Relaxed structures from a DFT study of one Y atom on free-standing monolayer h-BN with a single N vacancy

They can include metastable forms and reference structures, such as a clean host or a free molecule. Learned potentials proposed many of the starting structures, and made any amorphous part.

A slab (B36N35Y), relaxed in r2SCAN+rVV10:
72
Lattice="14.9964 0 0 -7.4982 12.9873 0 0 0 14" pbc="T T F"
B 1.068 0.446 5.795
N 3.741 6.496 5.948
N 5.022 8.716 5.946
B 6.279 9.486 5.937
N 6.317 10.972 5.917
B 7.622 11.75 5.862
N 1.146 2.022 5.974
N 3.706 2.138 6.036
B 2.426 2.81 5.972
N 2.458 4.277 5.954
N 4.971 4.325 5.998
B 1.224 5.028 5.994
B 3.717 5.035 5.959
B 6.224 5.064 6.029
N 1.244 6.481 6.01
N 6.236 6.515 5.983
B 2.495 7.221 5.985
B 7.484 7.249 6.024
B 4.996 7.252 5.951
N 2.51 8.671 6.025
N 7.498 8.703 5.99
B 3.763 9.416 6.014
N 6.218 2.167 6.148
B 4.963 2.879 6.055
N -0.022 4.3 6.073
N 7.472 4.341 6.119
N -1.253 6.485 6.145
N 8.729 6.515 6.113
B -0.001 7.208 6.094
N 0.008 8.655 6.139
B 1.259 9.386 6.115
B 8.744 9.41 6.108
N -6.232 10.858 6.123
N 3.776 10.858 6.119
N 7.486 0.006 6.24
B 3.711 0.703 6.175
B 6.229 0.723 6.21
B -0.05 2.849 6.155
B 7.471 2.895 6.176
N 9.972 4.343 6.244
N 12.478 4.332 6.246
B -1.264 5.039 6.158
B 8.724 5.067 6.157
B 11.228 5.058 6.228
N 11.235 6.501 6.196
B -2.502 7.209 6.189
B 9.985 7.229 6.166
N -5.005 8.673 6.187
N -2.493 8.651 6.22
B -3.742 9.369 6.237
B -1.242 9.375 6.207
N -1.24 10.821 6.247
N 1.262 10.83 6.186
B -4.97 11.514 6.239
B 0.008 11.547 6.228
B 2.515 11.56 6.206
B 5.036 11.604 6.179
N -5.049 12.956 6.233
N -2.524 12.983 6.24
N 9.996 0.015 6.292
B 8.739 0.731 6.266
N 8.722 2.176 6.266
B 9.973 2.899 6.313
N -3.728 10.808 6.284
B -2.49 11.537 6.268
B 11.248 0.734 6.409
N 11.221 2.18 6.425
B 12.472 2.893 6.373
N 12.506 0.019 6.515
N 13.722 2.167 6.457
B 13.722 0.751 6.861
Y 0.946 0.758 8.205

A slab (B36N35Y), relaxed in r2SCAN+rVV10:
72
Lattice="14.9964 0 0 -7.4982 12.9873 0 0 0 14" pbc="T T F"
N -2.498 4.337 5.728
N 2.496 4.336 5.711
N 4.993 4.32 5.728
N 7.498 4.317 5.745
N 10.002 4.32 5.745
N -0.001 4.353 5.717
B 6.246 5.04 5.722
B 8.749 5.04 5.731
B -1.254 5.068 5.697
B 1.252 5.068 5.688
B 3.749 5.052 5.696
B 11.247 5.052 5.715
N -3.75 6.494 5.693
N -1.252 6.508 5.671
N 1.251 6.508 5.66
N 3.748 6.494 5.673
N 6.246 6.48 5.714
N 8.749 6.48 5.724
B -2.505 7.225 5.694
B -0.001 7.229 5.675
B 2.503 7.225 5.678
B 5 7.21 5.708
B 9.995 7.21 5.724
N -2.506 8.668 5.736
N -0.001 8.671 5.711
N 2.504 8.668 5.722
B -1.255 9.389 5.75
B 1.254 9.389 5.744
N 7.498 0.001 5.847
N 6.242 2.159 5.819
N 8.753 2.159 5.825
B -0.001 2.926 5.849
B 2.494 2.897 5.817
B 4.989 2.878 5.798
B 7.498 2.877 5.792
B 10.006 2.878 5.81
B 12.501 2.897 5.83
B 7.498 7.2 5.761
N 5 8.649 5.766
N 9.996 8.649 5.78
B -3.76 9.383 5.804
B 3.759 9.383 5.791
N -1.258 10.831 5.806
N 1.257 10.831 5.802
B -0.001 11.547 5.819
N 4.972 0.001 5.89
N 10.023 0.001 5.891
B 3.707 0.716 5.933
B 6.235 0.717 5.851
B 8.76 0.717 5.853
B 11.288 0.716 5.938
N -1.239 2.194 5.93
N 1.238 2.194 5.923
N 3.732 2.161 5.861
N 11.263 2.161 5.874
N 7.497 8.632 5.87
B 6.25 9.359 5.908
B 8.745 9.359 5.914
N -3.771 10.827 5.894
N 3.769 10.827 5.886
B -2.518 11.545 5.863
B 2.516 11.545 5.859
B 5.032 11.527 6.05
N 2.435 0 6.07
N 12.56 0 6.071
B -5.034 11.528 6.054
B 1.192 0.78 6.225
B 13.804 0.778 6.228
N 6.252 10.775 6.151
N 8.743 10.776 6.155
B 7.496 11.379 6.638
Y 0.002 0.146 8.34

A slab (B36N35Y), relaxed in r2SCAN+rVV10:
72
Lattice="14.9964 0 0 -7.4982 12.9873 0 0 0 14" pbc="T T F"
B 1.125 0.456 5.795
B 7.648 11.751 5.894
N 1.174 2.023 6.006
N 3.736 2.144 6.017
B 2.456 2.814 5.982
B 4.992 2.885 6.033
N 2.486 4.279 5.974
N 4.999 4.331 5.998
B 1.252 5.028 6.001
B 3.745 5.04 5.974
B 6.251 5.071 6.019
N 1.274 6.481 6.003
N 3.77 6.5 5.966
N 6.263 6.521 5.985
B 2.524 7.223 5.989
B 5.024 7.257 5.968
B 7.512 7.255 6.005
N 2.54 8.673 6.018
N 5.051 8.721 5.969
N 7.525 8.709 5.978
B 3.791 9.42 6.021
B 8.778 9.413 6.044
B 6.307 9.492 5.957
N -6.194 10.858 6.046
N 6.345 10.98 5.958
B 3.754 0.704 6.089
B 6.263 0.727 6.13
N 6.247 2.172 6.095
B 7.498 2.902 6.125
N 0.005 4.299 6.07
N 7.498 4.348 6.083
B -1.237 5.041 6.124
B 8.75 5.074 6.108
N -3.733 6.505 6.119
N -1.223 6.486 6.092
N 8.757 6.521 6.064
B -2.472 7.21 6.11
B 0.028 7.209 6.055
B 10.014 7.232 6.092
N -4.972 8.675 6.094
N -2.46 8.651 6.118
N 0.039 8.656 6.079
B -3.707 9.369 6.122
B -1.209 9.376 6.116
B 1.289 9.388 6.074
N -3.689 10.807 6.145
N -1.206 10.821 6.14
N 1.291 10.833 6.128
N 3.803 10.863 6.115
B -4.926 11.514 6.11
B -2.453 11.539 6.146
B 0.039 11.551 6.144
N -4.991 12.952 6.112
N -2.484 12.984 6.135
N 7.516 0.009 6.157
N 10.016 0.021 6.233
B 8.764 0.737 6.197
N 8.747 2.183 6.201
B -0.03 2.849 6.17
N -2.495 4.339 6.197
N 9.997 4.351 6.182
B 11.253 5.064 6.165
B 2.541 11.565 6.167
B 5.056 11.614 6.195
B 9.995 2.907 6.253
B 12.49 2.903 6.34
B 11.261 0.744 6.365
N 11.239 2.19 6.373
N 12.51 0.032 6.506
N 13.733 2.178 6.466
B 13.706 0.767 6.896
Y 0.898 0.716 8.205

A slab (B36N35Y), relaxed in r2SCAN+rVV10:
72
Lattice="14.9964 0 0 -7.4982 12.9873 0 0 0 14" pbc="T T F"
B 7.651 11.811 5.796
B 1.129 0.512 5.897
N 1.144 2.027 5.958
N 3.701 2.14 5.98
B 2.415 2.804 5.957
B 4.954 2.88 6.007
N 2.454 4.277 5.967
N 4.965 4.328 5.984
B 1.219 5.019 6.02
B 3.708 5.033 5.966
B 6.216 5.064 6.019
N 1.24 6.476 6.017
N 3.737 6.498 5.964
N 6.23 6.518 5.997
B 2.488 7.216 5.987
B 4.989 7.25 5.972
B 7.479 7.247 6.035
N 2.506 8.669 6.002
N 5.019 8.72 5.972
N 7.493 8.705 6.019
B 3.753 9.415 6
B 6.273 9.479 5.981
N 6.317 10.985 6.006
N 7.479 0.006 6.124
B 3.719 0.704 6.05
B 6.225 0.724 6.097
N 6.212 2.169 6.067
B 7.462 2.898 6.111
N -0.025 4.288 6.114
N 7.465 4.345 6.085
B 8.717 5.069 6.128
N -1.255 6.478 6.131
N 8.724 6.517 6.099
B -0.005 7.202 6.076
B 9.983 7.226 6.136
N -2.493 8.646 6.149
N -5.005 8.672 6.144
N 0.005 8.651 6.083
B -1.243 9.372 6.123
B 1.252 9.384 6.057
B 8.749 9.409 6.095
N -1.241 10.817 6.126
N 1.253 10.829 6.095
N -6.231 10.859 6.119
N 3.761 10.859 6.071
B -4.953 11.522 6.12
B -2.486 11.539 6.132
B 0.001 11.548 6.116
B 2.497 11.564 6.126
N -5.02 12.948 6.054
N -2.518 12.981 6.101
N 9.975 0.017 6.2
B 8.723 0.735 6.169
N 8.712 2.179 6.186
B -0.048 2.826 6.195
N 9.965 4.346 6.204
N 12.472 4.328 6.236
B -1.264 5.029 6.168
B 11.225 5.054 6.2
N 11.231 6.499 6.163
B -2.502 7.203 6.15
B -3.738 9.368 6.156
N -3.722 10.804 6.157
B 5 11.615 6.171
B 11.212 0.745 6.342
B 9.961 2.903 6.256
N 11.205 2.184 6.376
B 12.467 2.889 6.368
N 12.462 0.03 6.468
N 13.709 2.163 6.509
B 13.671 0.759 6.899
Y 7.309 11.875 8.204

A slab (B36N35Y), relaxed in r2SCAN+rVV10:
72
Lattice="14.9964 0 0 -7.4982 12.9873 0 0 0 14" pbc="T T F"
Y 0 0.163 5.656
B 7.496 11.381 7.343
B 1.189 0.782 7.774
B 13.806 0.781 7.772
N 6.252 10.774 7.827
N 8.742 10.774 7.821
N 2.433 0.001 7.916
N 12.561 0 7.917
B -5.034 11.527 7.924
B 5.032 11.527 7.93
N 4.971 0.001 8.087
N 7.497 0.001 8.127
N 10.023 0.001 8.088
B 3.706 0.716 8.054
B 6.235 0.716 8.128
B 8.76 0.716 8.127
B 11.288 0.715 8.052
N -1.239 2.193 8.085
N 1.238 2.193 8.09
N 3.732 2.16 8.137
N 11.263 2.16 8.129
N 7.497 8.631 8.112
B 6.25 9.358 8.073
B 8.744 9.358 8.065
N -3.771 10.826 8.08
N 3.769 10.826 8.09
B -2.518 11.545 8.109
B 2.516 11.545 8.116
N 6.241 2.158 8.169
N 8.753 2.158 8.165
B -0.001 2.926 8.17
B 2.493 2.896 8.192
B 4.989 2.877 8.198
B 7.497 2.876 8.2
B 10.006 2.877 8.189
B 12.501 2.896 8.182
B 7.497 7.2 8.229
N 5 8.649 8.217
N 9.995 8.648 8.202
N -2.506 8.667 8.246
B -3.761 9.382 8.175
B -1.255 9.388 8.228
B 1.253 9.388 8.235
B 3.759 9.383 8.189
N -1.258 10.83 8.164
N 1.256 10.83 8.169
B -0.001 11.546 8.152
N -2.498 4.336 8.288
N 2.496 4.335 8.302
N 4.993 4.319 8.273
N 7.497 4.317 8.252
N 10.002 4.319 8.259
N -0.001 4.353 8.305
B 6.246 5.039 8.276
B 8.749 5.039 8.268
B -1.254 5.067 8.318
B 1.252 5.067 8.327
B 3.748 5.051 8.309
B 11.246 5.051 8.292
N -3.75 6.493 8.307
N -1.252 6.508 8.335
N 1.25 6.508 8.344
N 3.748 6.493 8.326
N 6.246 6.48 8.28
N 8.749 6.48 8.27
B -2.505 7.225 8.302
B -0.001 7.229 8.323
B 2.503 7.225 8.318
B 5 7.21 8.283
B 9.995 7.209 8.268
N -0.001 8.67 8.272
N 2.504 8.667 8.261

A slab (B36N35Y), relaxed in r2SCAN+rVV10:
72
Lattice="14.9964 0 0 -7.4982 12.9873 0 0 0 14" pbc="T T F"
Y 13.872 0.438 5.795
B 7.483 11.504 7.142
N 6.258 10.796 7.548
N 8.726 10.818 7.489
N 7.497 8.625 7.583
B 6.254 9.352 7.636
B 8.736 9.371 7.597
N 0.002 4.353 7.723
B -1.249 5.06 7.738
N 8.75 6.463 7.738
B 7.499 7.185 7.694
B 9.993 7.2 7.738
N 9.985 8.647 7.713
N -1.198 2.134 7.767
B 0.011 2.924 7.765
B 12.532 2.86 7.823
N -2.484 4.308 7.762
N 2.489 4.314 7.822
N 10.011 4.299 7.85
B 3.743 5.031 7.844
B 6.245 5.019 7.848
B 8.753 5.02 7.824
B 11.256 5.031 7.791
B 1.255 5.06 7.774
N -1.253 6.501 7.762
N 1.252 6.501 7.794
N 3.749 6.477 7.817
N 6.248 6.463 7.765
N 11.248 6.478 7.764
B -2.507 7.218 7.778
B 0 7.223 7.804
B 2.505 7.214 7.825
B 5.002 7.193 7.783
N 5.006 8.638 7.766
N -2.513 8.662 7.82
B -3.771 9.383 7.798
B -5.07 11.544 7.822
B 5.055 11.518 7.847
N 1.21 2.159 7.881
B 2.474 2.865 7.897
B 10.021 2.856 7.94
N 4.989 4.3 7.893
N 7.5 4.298 7.881
N -0.002 8.664 7.871
N 2.508 8.658 7.867
B -1.261 9.383 7.891
B 1.256 9.38 7.914
B 3.766 9.371 7.852
N -3.794 10.826 7.882
N 3.785 10.816 7.932
B 6.218 0.698 8.045
B 8.777 0.699 8.036
B 11.35 0.694 8.024
N 3.71 2.139 8.011
N 6.236 2.141 8.014
N 8.765 2.14 7.996
N 11.291 2.138 7.958
B 4.976 2.855 7.977
B 7.499 2.855 7.967
N -1.267 10.824 7.977
N 1.263 10.822 7.993
B -2.539 11.536 7.986
B -0.003 11.535 8.015
B 2.531 11.531 8.007
N 0.001 12.977 8.047
N 2.565 12.975 8.042
N 5.174 12.967 8.025
B 1.009 0.724 8.139
B 3.641 0.693 8.062
N -5.163 12.97 8.082
N -2.562 12.976 8.051
B 14.076 0.7 8.205

A slab (B36N35Y), relaxed in r2SCAN+rVV10:
72
Lattice="14.9964 0 0 -7.4982 12.9873 0 0 0 14" pbc="T T F"
Y 13.939 0.392 5.796
B 7.493 11.458 7.098
N 6.257 10.777 7.53
N 8.727 10.791 7.491
N 7.493 8.612 7.629
B 8.735 9.353 7.635
B 6.251 9.338 7.66
N 6.243 6.456 7.823
N 8.746 6.457 7.803
N 11.243 6.478 7.847
B 4.998 7.187 7.841
B 7.494 7.176 7.751
B 9.989 7.194 7.807
N 5.002 8.63 7.805
N 9.984 8.637 7.769
B -3.775 9.379 7.836
B -5.076 11.533 7.804
B 5.06 11.51 7.825
N -1.21 2.163 7.889
B 0.003 2.938 7.894
B 12.523 2.873 7.912
N -2.491 4.318 7.868
N 2.484 4.318 7.916
N 4.984 4.297 7.942
N 7.495 4.293 7.919
N 10.005 4.298 7.905
N -0.003 4.363 7.863
B 3.739 5.03 7.917
B 6.24 5.014 7.897
B 8.747 5.016 7.877
B 11.249 5.034 7.873
B -1.255 5.068 7.861
B 1.251 5.066 7.888
N -1.258 6.506 7.868
N 1.249 6.505 7.892
N 3.744 6.476 7.891
B -2.512 7.22 7.861
B -0.004 7.226 7.893
B 2.503 7.215 7.898
N -2.516 8.662 7.876
N -0.005 8.667 7.926
N 2.506 8.659 7.913
B -1.264 9.383 7.93
B 1.254 9.381 7.948
B 3.765 9.369 7.877
N -3.798 10.823 7.886
N 3.786 10.816 7.927
B 3.635 0.69 8.044
B 6.212 0.696 8.03
B 8.773 0.697 8.021
B 11.345 0.694 8.014
N 3.704 2.136 8.026
N 6.23 2.137 8.015
N 8.759 2.137 7.998
N 11.284 2.137 7.98
N 1.205 2.168 7.958
B 2.469 2.869 7.962
B 4.971 2.851 7.998
B 7.493 2.852 7.98
B 10.014 2.854 7.965
N -1.27 10.824 7.982
N 1.262 10.824 7.996
B -2.543 11.534 7.978
B -0.005 11.535 8.009
B 2.531 11.531 7.995
N -5.172 12.966 8.042
N -2.568 12.975 8.029
N -0.003 12.976 8.03
N 2.562 12.975 8.021
N 5.173 12.966 7.99
B 1.007 0.722 8.107
B 14.053 0.721 8.204

A slab (B36N35Y), relaxed in r2SCAN+rVV10:
72
Lattice="14.9964 0 0 -7.4982 12.9873 0 0 0 14" pbc="T T F"
B -0.769 1.951 5.755
Y 6.565 12.703 5.985
N -1.185 2.431 6.983
B 1.178 0.728 7.305
B 12.487 2.945 7.417
N 11.275 2.157 7.488
N 4.966 12.892 7.474
N -5.042 12.979 7.518
B 11.278 0.677 7.561
B 3.712 0.703 7.72
B 0.034 2.95 7.664
B 10.015 2.864 7.702
B -5.009 11.543 7.739
B 6.233 0.705 7.842
B 8.749 0.704 7.807
N 1.211 2.142 7.78
N 8.755 2.149 7.773
N 9.997 4.309 7.837
N 12.49 4.336 7.797
B 7.531 11.486 7.757
N -2.522 12.974 7.795
N 2.501 12.975 7.791
N 3.725 2.142 7.869
N 6.239 2.147 7.871
B 4.981 2.859 7.94
B 7.498 2.864 7.87
B 11.237 5.042 7.903
N -3.765 10.816 7.864
N 6.252 10.796 7.924
N 8.756 10.787 7.914
B -2.51 11.534 7.858
B 4.961 11.529 7.857
N -0.009 12.974 7.866
B 2.466 2.848 7.967
N -0.008 4.333 8.039
N 7.492 4.306 7.958
B 8.744 5.023 7.958
B -1.259 5.053 7.977
N 11.24 6.478 8.034
B -3.761 9.374 7.997
N -1.261 10.813 7.958
N 1.24 10.814 8.04
B -0.008 11.534 7.952
B 2.493 11.537 7.969
N 2.481 4.295 8.14
N 4.986 4.301 8.066
B 6.239 5.021 8.062
N -1.261 6.487 8.106
N 6.241 6.465 8.141
N 8.743 6.467 8.059
B -2.511 7.209 8.071
B 7.492 7.185 8.117
B 9.991 7.193 8.058
N 7.494 8.633 8.117
N 9.994 8.636 8.055
N -2.512 8.653 8.057
B 8.748 9.35 8.054
B -1.259 9.373 8.056
B 1.241 9.373 8.147
B 6.242 9.351 8.095
N 3.732 10.795 8.066
B 1.244 5.038 8.174
B 3.734 5.018 8.156
N 1.239 6.48 8.243
N 3.738 6.466 8.228
B -0.009 7.207 8.181
B 2.491 7.198 8.245
B 4.99 7.188 8.196
N 2.488 8.642 8.22
N 4.992 8.635 8.181
N -0.011 8.651 8.151
B 3.737 9.362 8.174

A slab (B36N35Y), relaxed in r2SCAN+rVV10:
72
Lattice="14.9964 0 0 -7.4982 12.9873 0 0 0 14" pbc="T T F"
Y 7.316 11.791 5.795
B 13.706 0.727 7.14
N 12.48 0.02 7.546
N 13.733 2.146 7.485
B 11.227 0.739 7.632
N 11.219 2.179 7.579
B 12.484 2.879 7.593
B 9.973 2.9 7.69
N 9.973 4.344 7.735
N 12.482 4.323 7.709
B 11.233 5.053 7.735
B -3.74 9.374 7.739
N -3.727 10.811 7.724
N 7.484 0.006 7.814
N 9.984 0.015 7.761
B 6.229 0.725 7.841
B 8.731 0.734 7.779
N 8.722 2.179 7.761
B -0.035 2.823 7.818
B 7.47 2.898 7.845
B -1.257 5.028 7.794
B 8.725 5.069 7.823
N -1.252 6.479 7.817
N 8.729 6.518 7.85
N 11.235 6.5 7.762
B -2.5 7.206 7.776
B 9.985 7.231 7.791
N -2.494 8.65 7.761
N -5.009 8.681 7.763
B -1.243 9.374 7.802
B 8.743 9.421 7.825
N -1.241 10.82 7.791
N -6.248 10.881 7.768
B -4.96 11.533 7.766
B -2.488 11.542 7.773
B 0.003 11.548 7.821
B 2.501 11.561 7.848
B 5.005 11.605 7.846
N -2.517 12.984 7.821
B 3.719 0.708 7.896
N 6.219 2.17 7.89
N -0.018 4.287 7.878
N 7.473 4.345 7.879
B -0.002 7.203 7.887
B 7.485 7.249 7.941
N 0.005 8.652 7.867
B 1.254 9.383 7.911
N 1.255 10.829 7.863
N 3.762 10.856 7.929
N -5.023 12.955 7.881
N 3.708 2.142 8.01
B 4.961 2.881 7.975
N 2.46 4.279 8.048
N 4.973 4.329 8.012
B 1.224 5.019 7.982
B 3.714 5.034 8.043
B 6.223 5.065 7.966
N 1.243 6.477 7.973
N 3.741 6.498 8.045
N 6.237 6.519 7.996
B 2.491 7.216 8.012
B 4.994 7.25 8.035
N 2.506 8.668 7.99
N 5.021 8.719 8.042
N 7.497 8.708 7.96
B 3.754 9.412 8.005
B 6.276 9.48 8.024
N 6.319 10.983 8.025
B 1.132 0.511 8.137
N 1.153 2.03 8.08
B 2.421 2.806 8.06
B 7.645 11.838 8.205

A slab (B36N35Y), relaxed in r2SCAN+rVV10:
72
Lattice="14.9964 0 0 -7.4982 12.9873 0 0 0 14" pbc="T T F"
B 7.347 11.837 5.795
B 13.862 0.51 5.866
N -1.156 2.029 5.922
B 12.572 2.806 5.943
N 11.285 2.142 5.992
B 10.032 2.881 6.026
N -2.463 4.279 5.956
N 10.021 4.329 5.991
B -1.227 5.02 6.02
B 11.279 5.034 5.962
B 8.77 5.065 6.037
N -3.745 6.498 5.959
N -1.246 6.477 6.028
N 8.757 6.519 6.009
B -2.494 7.216 5.99
B 9.999 7.25 5.97
N -5.025 8.72 5.962
N -2.51 8.669 6.009
N 7.496 8.708 6.044
B -3.758 9.412 5.995
B 8.717 9.481 5.979
N -6.323 10.984 5.977
B 11.274 0.708 6.104
N 8.774 2.17 6.106
N 0.015 4.287 6.122
N 7.521 4.346 6.121
B -0.001 7.203 6.11
B 7.509 7.249 6.063
N -0.009 8.652 6.127
B -1.257 9.384 6.084
N -1.258 10.83 6.129
N -3.766 10.856 6.068
B -2.505 11.562 6.145
N 5.019 12.955 6.122
N 5.009 0.015 6.23
N 7.509 0.007 6.177
B 6.263 0.734 6.212
B 8.764 0.725 6.153
N 6.272 2.179 6.232
B 0.032 2.823 6.183
B 7.523 2.898 6.151
B 1.254 5.029 6.204
B 6.268 5.069 6.176
N 1.249 6.479 6.18
N 3.758 6.5 6.235
N 6.264 6.519 6.152
B 2.496 7.206 6.22
B 5.008 7.231 6.209
N 2.49 8.65 6.234
N 5.005 8.681 6.237
B 1.239 9.374 6.192
B 6.249 9.421 6.177
N 1.238 10.82 6.201
N 6.244 10.881 6.232
B -0.006 11.549 6.17
B 2.485 11.543 6.222
B 4.956 11.533 6.234
B -5.008 11.606 6.153
N 2.513 12.984 6.175
B 5.021 2.9 6.304
N 2.512 4.323 6.287
N 5.02 4.345 6.261
B 3.76 5.053 6.262
B 3.736 9.374 6.259
N 3.723 10.811 6.274
B 3.766 0.74 6.362
N 3.775 2.179 6.415
B 2.509 2.879 6.404
N 2.513 0.021 6.452
N 1.261 2.147 6.514
B 1.289 0.729 6.862
Y 7.674 11.794 8.205

A slab (B36N35Y), relaxed in r2SCAN+rVV10:
72
Lattice="14.9964 0 0 -7.4982 12.9873 0 0 0 14" pbc="T T F"
B -1.247 5.037 5.827
B 11.26 5.017 5.845
N -1.241 6.479 5.757
N 11.256 6.465 5.773
B -2.493 7.197 5.754
B 0.007 7.205 5.819
B 10.004 7.187 5.806
N -2.491 8.641 5.777
N 0.009 8.65 5.847
N 10.002 8.634 5.82
B -3.74 9.361 5.824
B -1.244 9.372 5.848
N 10.008 4.3 5.934
N 12.513 4.294 5.861
B 8.755 5.02 5.939
N 1.259 6.486 5.896
N 6.251 6.466 5.946
N 8.753 6.464 5.863
B 2.509 7.208 5.932
B 5.003 7.192 5.948
B 7.502 7.184 5.888
N 5 8.635 5.95
N 7.5 8.632 5.888
N 2.509 8.652 5.944
B 1.257 9.372 5.941
B 8.752 9.35 5.908
N -3.735 10.794 5.932
B 12.528 2.847 6.034
N 0.006 4.332 5.963
N 7.502 4.305 6.043
B 6.25 5.022 6.046
B 1.257 5.052 6.025
N 3.754 6.478 5.971
B 6.246 9.349 5.95
B 3.759 9.373 6.005
N -1.243 10.813 5.954
N 1.259 10.812 6.037
B -2.496 11.536 6.027
B 0.006 11.533 6.041
N 8.755 2.146 6.125
N 11.269 2.141 6.13
B 7.496 2.862 6.129
B 10.013 2.858 6.059
B 3.757 5.041 6.101
N 3.762 10.816 6.136
N 6.238 10.786 6.089
N 8.742 10.795 6.081
B -4.964 11.528 6.145
B 2.508 11.533 6.138
N 0.006 12.973 6.127
B 6.245 0.703 6.188
B 8.761 0.704 6.152
N -1.213 2.141 6.221
N 6.239 2.148 6.224
N 2.504 4.335 6.206
N 4.997 4.308 6.166
B 7.463 11.486 6.246
N -2.504 12.974 6.205
N 2.52 12.973 6.201
B 11.282 0.702 6.278
B -0.036 2.949 6.337
B 4.979 2.863 6.298
B 5.007 11.542 6.262
B 3.716 0.676 6.44
N 3.719 2.156 6.513
N -4.967 12.89 6.532
N 5.039 12.979 6.482
B 2.507 2.943 6.585
B 13.816 0.727 6.696
N 1.183 2.43 7.018
Y -6.57 12.702 8.017
B 0.765 1.951 8.246

A slab (B36N35Y), relaxed in r2SCAN+rVV10:
72
Lattice="14.9964 0 0 -7.4982 12.9873 0 0 0 14" pbc="T T F"
N 7.497 0.001 5.69
B 6.251 0.727 5.734
B 8.746 0.722 5.702
N 6.26 2.171 5.738
N 8.757 2.166 5.73
B 7.508 2.891 5.731
N 5.009 4.338 5.74
N 7.508 4.336 5.745
B 3.754 5.052 5.737
B 6.257 5.058 5.733
N 1.244 6.485 5.743
N 3.748 6.495 5.695
N 6.253 6.503 5.735
B 2.493 7.207 5.696
B 4.997 7.215 5.707
N -0.011 8.653 5.717
N 2.487 8.65 5.668
N 4.991 8.657 5.712
B 1.237 9.374 5.678
B 3.735 9.369 5.686
N -1.261 10.824 5.74
N 1.236 10.818 5.665
N 3.728 10.812 5.703
B -0.012 11.544 5.692
B 2.482 11.539 5.683
N 2.494 12.983 5.707
N 5.005 0.007 5.796
B 11.24 0.713 5.807
N 11.258 2.154 5.849
B 5.011 2.895 5.786
B 10.009 2.884 5.789
N 2.508 4.333 5.799
N 10.006 4.328 5.805
B 1.252 5.041 5.814
B 11.257 5.043 5.837
B 8.756 5.056 5.781
N -3.751 6.494 5.834
N -1.253 6.484 5.804
N 8.75 6.503 5.808
B -2.502 7.215 5.814
B -0.006 7.208 5.754
B 7.501 7.228 5.794
B 9.995 7.23 5.839
N -2.511 8.662 5.805
B -1.26 9.38 5.753
B 6.236 9.379 5.812
B 4.963 11.525 5.832
B -2.508 11.553 5.812
B 3.765 0.735 5.936
N 3.772 2.179 5.901
B 2.518 2.896 5.937
B 12.522 2.854 5.921
N -2.488 4.306 5.878
N 0.006 4.31 5.898
B -1.242 5.036 5.859
N -5.014 8.681 5.881
N 7.493 8.675 5.854
B -3.759 9.396 5.86
B 8.732 9.42 5.925
N -3.764 10.84 5.898
N 6.217 10.819 5.912
N 4.978 12.964 5.909
N -1.219 2.109 6.061
B 0.031 2.866 6.057
N -6.282 10.879 6.065
B -5.002 11.583 6.058
N 2.537 0.028 6.171
B 13.725 0.643 6.214
N 1.291 2.185 6.171
B 7.418 11.566 6.216
B 1.387 0.803 6.652
Y 7.351 12.905 8.335
